Relaxed point defects in Zr2PbN (P63/mmc)

Each is one defect in a periodic cell, named by the atoms that it adds and removes. Nearby atoms may have rearranged, and its site needn't be the most stable one. Unless it was free, the lattice is the bulk crystal's, which may come from another functional.

One N vacancy (N17Pb18Zr36), relaxed in r2SCAN:
71
Lattice="-10.0329 0 0 5.0165 -8.6888 0 0 0 14.7854" pbc="T T T"
N -3.323 -5.756 0
N 3.323 -5.756 0
N -5.016 -2.896 0.036
N -1.693 -2.933 0
N 1.693 -2.933 0
N -6.646 0 0
N -3.387 0 0
Zr -3.303 -7.7 1.234
Zr 0 -7.709 1.225
Zr 3.303 -7.7 1.234
Zr -5.016 -4.858 1.211
Zr -1.66 -4.834 1.225
Zr 1.66 -4.834 1.225
Zr 0 -1.978 1.234
Zr -6.715 -1.916 1.211
Zr -3.318 -1.916 1.211
Pb -5.016 -6.772 3.697
Pb -1.671 -6.757 3.702
Pb 1.671 -6.757 3.702
Pb -6.683 -3.858 3.698
Pb -3.35 -3.858 3.698
Pb 0 -3.863 3.702
Pb -8.373 -0.958 3.697
Pb -5.016 -0.972 3.698
Pb -1.66 -0.958 3.697
Zr -3.343 -7.723 6.175
Zr 0 -7.727 6.177
Zr 3.343 -7.723 6.175
Zr -5.016 -4.826 6.179
Zr -1.675 -4.825 6.177
Zr 1.675 -4.825 6.177
Zr -6.688 -1.931 6.179
Zr -3.345 -1.931 6.179
Zr 0 -1.932 6.175
N -3.345 -5.794 7.393
N 0 -5.793 7.385
N 3.345 -5.794 7.393
N -5.016 -2.896 7.4
N -1.671 -2.895 7.393
N 1.671 -2.895 7.393
N -6.69 0 7.393
N -3.342 0 7.393
N 0 0 7.393
Zr -5.016 -6.757 8.61
Zr -1.671 -6.757 8.606
Zr 1.671 -6.757 8.606
Zr -6.692 -3.863 8.609
Zr -3.341 -3.863 8.609
Zr 0 -3.863 8.606
Zr -8.36 -0.966 8.61
Zr -5.016 -0.962 8.609
Zr -1.673 -0.966 8.61
Pb -3.357 -7.731 11.088
Pb 0 -7.717 11.088
Pb 3.357 -7.731 11.088
Pb -5.016 -4.826 11.084
Pb -1.666 -4.83 11.088
Pb 1.666 -4.83 11.088
Pb -6.688 -1.931 11.084
Pb -3.345 -1.931 11.084
Pb 0 -1.917 11.088
Zr -1.699 -6.773 13.574
Zr 1.699 -6.773 13.574
Zr -5.016 -6.711 13.552
Zr -6.676 -3.855 13.561
Zr -3.357 -3.855 13.561
Zr 0 -3.831 13.574
Zr -8.32 -0.989 13.552
Zr -5.016 -0.98 13.561
Zr -1.713 -0.989 13.552
N 0 -5.793 14.75
